Relaxed structures: TiV2W

Biaxial strain was applied to TiV2W in the (100) plane. Positive strain is tensile. Indices refer to the conventional cell of the ordered crystal (Immm). The atoms and the rest of the lattice relaxed, so that the only stress is the imposed one.

TiV2W (Immm), relaxed in HSE12s:
{"group": "Immm", "cell": {"a": 3.097, "b": 4.473, "c": 8.472}, "sites": [["Ti", "2a", 0, 0, 0], ["V", "4j", 0, 0.5, 0.237], ["W", "2c", 0, 0, 0.5]]}

TiV2W (Immm), -1% biaxial strain in the (100) plane, relaxed in r2SCAN:
{"group": "Immm", "cell": {"a": 3.127, "b": 4.382, "c": 8.546}, "sites": [["Ti", "2a", 0, 0, 0], ["V", "4j", 0, 0.5, 0.2383], ["W", "2c", 0, 0, 0.5]]}

TiV2W (Immm), -1% biaxial strain in the (100) plane, relaxed in PBEsol:
{"group": "Immm", "cell": {"a": 3.102, "b": 4.338, "c": 8.494}, "sites": [["Ti", "2a", 0, 0, 0], ["V", "4j", 0, 0.5, 0.2397], ["W", "2c", 0, 0, 0.5]]}

TiV2W (Immm), -1% biaxial strain in the (100) plane, relaxed in HSE06:
{"group": "Immm", "cell": {"a": 3.121, "b": 4.383, "c": 8.493}, "sites": [["Ti", "2a", 0, 0, 0], ["V", "4j", 0, 0.5, 0.2373], ["W", "2c", 0, 0, 0.5]]}

TiV2W (Immm), -1% biaxial strain in the (100) plane, relaxed in HSE12s:
{"group": "Immm", "cell": {"a": 3.135, "b": 4.43, "c": 8.387}, "sites": [["Ti", "2a", 0, 0, 0], ["V", "4j", 0, 0.5, 0.2375], ["W", "2c", 0, 0, 0.5]]}

TiV2W (Immm), -2% biaxial strain in the (100) plane, relaxed in r2SCAN:
{"group": "Immm", "cell": {"a": 3.158, "b": 4.338, "c": 8.46}, "sites": [["Ti", "2a", 0, 0, 0], ["V", "4j", 0, 0.5, 0.2389], ["W", "2c", 0, 0, 0.5]]}

TiV2W (Immm), -2% biaxial strain in the (100) plane, relaxed in PBEsol:
{"group": "Immm", "cell": {"a": 3.132, "b": 4.294, "c": 8.408}, "sites": [["Ti", "2a", 0, 0, 0], ["V", "4j", 0, 0.5, 0.2403], ["W", "2c", 0, 0, 0.5]]}

TiV2W (Immm), -2% biaxial strain in the (100) plane, relaxed in HSE06:
{"group": "Immm", "cell": {"a": 3.153, "b": 4.338, "c": 8.407}, "sites": [["Ti", "2a", 0, 0, 0], ["V", "4j", 0, 0.5, 0.2377], ["W", "2c", 0, 0, 0.5]]}

TiV2W (Immm), -2% biaxial strain in the (100) plane, relaxed in HSE12s:
{"group": "Immm", "cell": {"a": 3.187, "b": 4.385, "c": 8.302}, "sites": [["Ti", "2a", 0, 0, 0], ["V", "4j", 0, 0.5, 0.238], ["W", "2c", 0, 0, 0.5]]}

TiV2W (Immm), -3% biaxial strain in the (100) plane, relaxed in r2SCAN:
{"group": "Immm", "cell": {"a": 3.194, "b": 4.294, "c": 8.373}, "sites": [["Ti", "2a", 0, 0, 0], ["V", "4j", 0, 0.5, 0.2394], ["W", "2c", 0, 0, 0.5]]}

TiV2W (Immm), -3% biaxial strain in the (100) plane, relaxed in PBEsol:
{"group": "Immm", "cell": {"a": 3.167, "b": 4.25, "c": 8.322}, "sites": [["Ti", "2a", 0, 0, 0], ["V", "4j", 0, 0.5, 0.2408], ["W", "2c", 0, 0, 0.5]]}

TiV2W (Immm), -3% biaxial strain in the (100) plane, relaxed in HSE06:
{"group": "Immm", "cell": {"a": 3.19, "b": 4.294, "c": 8.321}, "sites": [["Ti", "2a", 0, 0, 0], ["V", "4j", 0, 0.5, 0.2381], ["W", "2c", 0, 0, 0.5]]}

TiV2W (Immm), -3% biaxial strain in the (100) plane, relaxed in HSE12s:
{"group": "Immm", "cell": {"a": 3.232, "b": 4.34, "c": 8.217}, "sites": [["Ti", "2a", 0, 0, 0], ["V", "4j", 0, 0.5, 0.2384], ["W", "2c", 0, 0, 0.5]]}

TiV2W (Immm), -3% biaxial strain in the (100) plane, other dimensions held, relaxed in r2SCAN:
{"group": "Immm", "cell": {"a": 3.098, "b": 4.294, "c": 8.373}, "sites": [["Ti", "2a", 0, 0, 0], ["V", "4j", 0, 0.5, 0.2401], ["W", "2c", 0, 0, 0.5]]}

TiV2W (Immm), -3% biaxial strain in the (100) plane, other dimensions held, relaxed in PBEsol:
{"group": "Immm", "cell": {"a": 3.074, "b": 4.25, "c": 8.322}, "sites": [["Ti", "2a", 0, 0, 0], ["V", "4j", 0, 0.5, 0.2415], ["W", "2c", 0, 0, 0.5]]}

TiV2W (Immm), -3% biaxial strain in the (100) plane, other dimensions held, relaxed in HSE06:
{"group": "Immm", "cell": {"a": 3.092, "b": 4.294, "c": 8.321}, "sites": [["Ti", "2a", 0, 0, 0], ["V", "4j", 0, 0.5, 0.2389], ["W", "2c", 0, 0, 0.5]]}

TiV2W (Immm), -3% biaxial strain in the (100) plane, other dimensions held, relaxed in HSE12s:
{"group": "Immm", "cell": {"a": 3.096, "b": 4.34, "c": 8.217}, "sites": [["Ti", "2a", 0, 0, 0], ["V", "4j", 0, 0.5, 0.2393], ["W", "2c", 0, 0, 0.5]]}
